Relaxed structures from a DFT study of an adlayer of atomic N on Si-terminated MnP-type RhSi(011) (axes b < a < c)

They can include metastable forms and reference structures, such as a clean host or a free molecule. Learned potentials proposed many of the starting structures, and made any amorphous part.

A slab (N22Rh48Si48), relaxed in rev-vdW-DF2 with the first 48 atoms held:
118
Lattice="13.2151 0 0 -5.5688 11.9845 0 0 0 22.5" pbc="T T F"
Si 12.645 1.027 6
Si 5.431 1.414 6
Si 7.949 4.023 6
Si 0.735 4.41 6
Si 3.253 7.019 6
Si 9.255 7.406 6
Si -1.443 10.016 6
Si 4.559 10.403 6
Rh 10.353 0.718 6.726
Rh 1.421 2.201 6.726
Rh 5.657 3.714 6.726
Rh 9.94 5.197 6.726
Rh 0.961 6.71 6.726
Rh 5.244 8.194 6.726
Rh -3.735 9.707 6.726
Rh 0.548 11.19 6.726
Rh 3.475 0.243 6.992
Rh 7.711 1.756 6.992
Rh -1.221 3.239 6.992
Rh 3.015 4.752 6.992
Rh 7.298 6.235 6.992
Rh -1.681 7.748 6.992
Rh 2.602 9.231 6.992
Rh 6.838 10.744 6.992
Si 3.701 2.543 7.718
Si 9.702 2.93 7.718
Si -0.995 5.539 7.718
Si 5.006 5.926 7.718
Si 7.524 8.535 7.718
Si 0.31 8.922 7.718
Si 2.828 11.531 7.718
Si -4.386 11.918 7.718
Si 0.161 2.173 8.795
Si 6.162 2.559 8.795
Si 8.68 5.169 8.795
Si 1.466 5.556 8.795
Si 3.984 8.165 8.795
Si -3.23 8.552 8.795
Si -0.712 11.161 8.795
Si 5.289 11.548 8.795
Rh 6.848 0.35 9.521
Rh 11.084 1.863 9.521
Rh 2.152 3.346 9.521
Rh 6.388 4.859 9.521
Rh -2.544 6.343 9.521
Rh 1.692 7.856 9.521
Rh 5.975 9.339 9.521
Rh -3.004 10.852 9.521
Rh 4.201 1.382 9.737
Rh 8.453 2.882 9.717
Rh -0.452 4.353 9.689
Rh 3.732 5.936 9.651
Rh 3.375 10.407 9.745
Rh 8.053 7.381 9.823
Rh -0.928 8.978 9.798
Rh 7.593 11.914 9.751
Si 4.399 3.734 10.446
Si 10.517 3.99 10.397
Si 9.186 0.721 10.534
Si -0.333 6.793 10.536
Si 8.269 9.709 10.517
Si 1.142 10.058 10.489
Si 2.041 0.977 10.616
Si 5.634 7.141 10.578
Si 9.371 6.159 11.496
Si 5.497 0.439 11.561
Si 11.885 0.983 11.608
Si 7.206 3.818 11.633
Si 0.983 2.995 11.696
Si 2.411 7.342 11.75
Si 4.845 9.684 11.723
Si -2.469 10.032 11.763
Rh 7.586 1.499 12.141
Rh 3.31 5.044 12.131
Rh 0.536 5.311 12.074
N 8.508 4.855 12.242
Rh 6.902 10.699 12.239
Rh 6.901 6.266 12.333
Rh -1.546 7.934 12.319
Rh 4.967 2.604 12.399
Rh 8.729 8.353 12.416
Rh 2.623 9.728 12.392
N -0.318 2.111 12.489
Rh -0.187 10.25 12.47
Rh 9.965 0.072 12.632
Rh 4.527 7.505 12.694
Rh 1.192 0.646 12.847
N 1.606 11.485 12.807
N 1.941 3.788 12.919
N 6.08 4.304 12.908
N -3.063 6.769 12.894
N 1.462 6.822 13.116
N -0.881 4.852 13.231
N -3.183 10.886 13.184
N 5.636 9.231 13.333
Rh 3.877 0.293 13.478
Rh 9.184 3.406 13.543
Rh 11.704 3.201 13.8
Si 0.405 7.92 13.877
N 7.708 2.264 14.049
Si 3.109 3.118 14.01
Si 5.023 5.132 13.982
Si -2.032 5.951 14.04
Si 6.801 8.112 13.96
N 7.594 11.571 14.043
N 10.282 1.647 14.092
Si -4.574 10.212 14.056
N 5.883 6.64 14.233
N 1.345 9.314 14.173
N 2.542 1.503 14.252
N -0.445 11.264 14.406
N -1.095 7.359 14.452
Si 1.316 11.033 14.524
Si 8.746 1.012 14.669
N 10.385 4.492 14.654
N 8.247 8.683 14.676
N 4.009 4.21 14.94
N 2.525 11.714 15.468

A slab (N22Rh48Si48), relaxed in rev-vdW-DF2 with the first 48 atoms held:
118
Lattice="13.2151 0 0 -5.5688 11.9845 0 0 0 22.5" pbc="T T F"
Si 12.645 1.027 6
Si 5.431 1.414 6
Si 7.949 4.023 6
Si 0.735 4.41 6
Si 3.253 7.019 6
Si 9.255 7.406 6
Si -1.443 10.016 6
Si 4.559 10.403 6
Rh 10.353 0.718 6.726
Rh 1.421 2.201 6.726
Rh 5.657 3.714 6.726
Rh 9.94 5.197 6.726
Rh 0.961 6.71 6.726
Rh 5.244 8.194 6.726
Rh -3.735 9.707 6.726
Rh 0.548 11.19 6.726
Rh 3.475 0.243 6.992
Rh 7.711 1.756 6.992
Rh -1.221 3.239 6.992
Rh 3.015 4.752 6.992
Rh 7.298 6.235 6.992
Rh -1.681 7.748 6.992
Rh 2.602 9.231 6.992
Rh 6.838 10.744 6.992
Si 3.701 2.543 7.718
Si 9.702 2.93 7.718
Si -0.995 5.539 7.718
Si 5.006 5.926 7.718
Si 7.524 8.535 7.718
Si 0.31 8.922 7.718
Si 2.828 11.531 7.718
Si -4.386 11.918 7.718
Si 0.161 2.173 8.795
Si 6.162 2.559 8.795
Si 8.68 5.169 8.795
Si 1.466 5.556 8.795
Si 3.984 8.165 8.795
Si -3.23 8.552 8.795
Si -0.712 11.161 8.795
Si 5.289 11.548 8.795
Rh 6.848 0.35 9.521
Rh 11.084 1.863 9.521
Rh 2.152 3.346 9.521
Rh 6.388 4.859 9.521
Rh -2.544 6.343 9.521
Rh 1.692 7.856 9.521
Rh 5.975 9.339 9.521
Rh -3.004 10.852 9.521
Rh 3.748 5.902 9.644
Rh 8.441 2.905 9.669
Rh -0.937 8.96 9.735
Rh 3.352 10.377 9.739
Rh 7.588 11.925 9.748
Rh 4.232 1.4 9.786
Rh -0.458 4.391 9.768
Rh 8.039 7.395 9.806
Si 9.161 0.753 10.435
Si 4.474 3.685 10.478
Si -0.297 6.752 10.46
Si 5.654 7.088 10.537
Si 8.18 9.729 10.536
Si 1.059 10.098 10.472
Si 2.016 0.996 10.576
Si 10.531 3.912 10.618
Si 7.258 3.907 11.548
Si 9.433 6.263 11.496
Si 0.888 3.27 11.551
Si 2.275 6.851 11.581
Si 4.687 9.356 11.639
Si 5.629 0.478 11.704
Si -2.666 9.993 11.747
Si 11.617 1.135 11.915
Rh 7.713 1.668 12.087
Rh 3.262 4.85 12.085
N 8.487 5 12.178
Rh -1.608 7.868 12.182
Rh 6.629 10.716 12.156
N -0.196 2.165 12.299
Rh 2.249 9.132 12.261
Rh 3.846 11.387 12.264
Rh 0.245 5.505 12.352
Rh 6.862 6.264 12.359
Rh 8.658 8.322 12.426
Rh -0.422 10.238 12.385
Rh 4.878 2.536 12.565
Rh 4.437 7.256 12.644
Rh 1.003 0.587 12.727
N 6.154 4.185 12.86
N 1.776 3.787 12.956
N -3.074 6.81 12.985
N 1.349 7.204 13.041
N 6.741 0.179 13.086
Rh 9.688 3.613 13.053
N -3.459 10.796 13.144
N 5.464 9.052 13.247
N 10.906 1.88 13.438
Rh 3.638 0.179 13.473
Rh -1.011 3.527 13.706
Si 4.997 4.982 13.844
N 8.369 2.427 13.868
Si 2.865 2.865 13.91
Si 0.361 8.337 13.897
N 7.289 11.584 13.925
Si 9.489 1.109 14.03
Si 6.629 8.007 13.97
Si 8.337 10.226 14.013
Si 2.11 11.015 13.987
N 2.212 1.331 14.248
N -0.356 5.259 14.197
Si -1.856 6.22 14.152
N -0.835 11.05 14.21
N 5.774 6.489 14.294
N 10.64 4.574 14.434
N -1.2 7.844 14.374
N 1.578 9.457 14.369
N 4.184 3.68 14.612
N 8.023 8.701 14.667
N 3.53 11.611 14.694

A slab (N22Rh48Si48), relaxed in rev-vdW-DF2 with the first 48 atoms held:
118
Lattice="13.2151 0 0 -5.5688 11.9845 0 0 0 22.5" pbc="T T F"
Si 12.645 1.027 6
Si 5.431 1.414 6
Si 7.949 4.023 6
Si 0.735 4.41 6
Si 3.253 7.019 6
Si 9.255 7.406 6
Si -1.443 10.016 6
Si 4.559 10.403 6
Rh 10.353 0.718 6.726
Rh 1.421 2.201 6.726
Rh 5.657 3.714 6.726
Rh 9.94 5.197 6.726
Rh 0.961 6.71 6.726
Rh 5.244 8.194 6.726
Rh -3.735 9.707 6.726
Rh 0.548 11.19 6.726
Rh 3.475 0.243 6.992
Rh 7.711 1.756 6.992
Rh -1.221 3.239 6.992
Rh 3.015 4.752 6.992
Rh 7.298 6.235 6.992
Rh -1.681 7.748 6.992
Rh 2.602 9.231 6.992
Rh 6.838 10.744 6.992
Si 3.701 2.543 7.718
Si 9.702 2.93 7.718
Si -0.995 5.539 7.718
Si 5.006 5.926 7.718
Si 7.524 8.535 7.718
Si 0.31 8.922 7.718
Si 2.828 11.531 7.718
Si -4.386 11.918 7.718
Si 0.161 2.173 8.795
Si 6.162 2.559 8.795
Si 8.68 5.169 8.795
Si 1.466 5.556 8.795
Si 3.984 8.165 8.795
Si -3.23 8.552 8.795
Si -0.712 11.161 8.795
Si 5.289 11.548 8.795
Rh 6.848 0.35 9.521
Rh 11.084 1.863 9.521
Rh 2.152 3.346 9.521
Rh 6.388 4.859 9.521
Rh -2.544 6.343 9.521
Rh 1.692 7.856 9.521
Rh 5.975 9.339 9.521
Rh -3.004 10.852 9.521
Rh 8.437 2.924 9.694
Rh 3.762 5.913 9.714
Rh 3.355 10.381 9.735
Rh 4.231 1.393 9.764
Rh -0.47 4.389 9.773
Rh 8.054 7.389 9.775
Rh -0.929 8.966 9.758
Rh 7.581 11.924 9.751
Si 9.151 0.765 10.446
Si 8.206 9.745 10.442
Si 4.468 3.684 10.524
Si -0.314 6.762 10.5
Si 5.738 7.062 10.493
Si 1.073 10.097 10.476
Si 2.048 0.958 10.62
Si 10.519 3.931 10.631
Si 0.773 3.162 11.463
Si 7.301 4.025 11.553
Si 9.468 6.351 11.585
Si 2.278 6.775 11.559
Si 4.668 9.319 11.619
Si 5.7 0.467 11.683
Si -2.532 10.088 11.75
Si 11.552 1.046 11.914
Rh 7.753 1.689 12.126
Rh 6.618 10.616 12.149
Rh 3.235 4.765 12.181
Rh 2.278 9.092 12.23
Rh 3.9 11.382 12.249
N -0.209 2.005 12.275
N 8.503 5.078 12.266
Rh 0.286 5.439 12.323
Rh -1.507 7.924 12.268
Rh 8.837 8.631 12.314
Rh 7.06 6.553 12.366
Rh 4.777 2.403 12.548
Rh 4.484 7.178 12.513
Rh -0.311 10.267 12.493
Rh 0.952 0.398 12.729
N 1.684 3.652 12.843
N 6.172 3.877 12.824
N -2.868 6.724 13.012
N 6.758 0.162 13.113
Rh 9.704 3.632 13.091
N 1.454 7.121 13.069
N 5.476 8.933 13.199
N -3.614 10.479 13.236
Rh 3.532 0.116 13.414
N 10.902 1.864 13.433
Rh -0.964 3.424 13.694
Si 5.136 4.904 13.7
Si 2.746 2.726 13.807
N 8.398 2.439 13.916
Si 0.451 8.212 13.941
N 7.214 11.48 13.926
Si 2.164 10.988 13.951
Si 9.495 1.104 14.059
N 2.121 1.212 14.243
N -0.264 5.138 14.171
Si -1.748 6.119 14.202
Si 6.536 7.956 14.167
Si 8.161 10.058 14.189
N -0.861 11.093 14.198
N 4.001 3.764 14.325
N 5.774 6.38 14.26
N 1.577 9.445 14.319
N 10.721 4.492 14.508
N -1.079 7.732 14.477
N 3.565 11.586 14.693
N 7.691 8.725 15.088
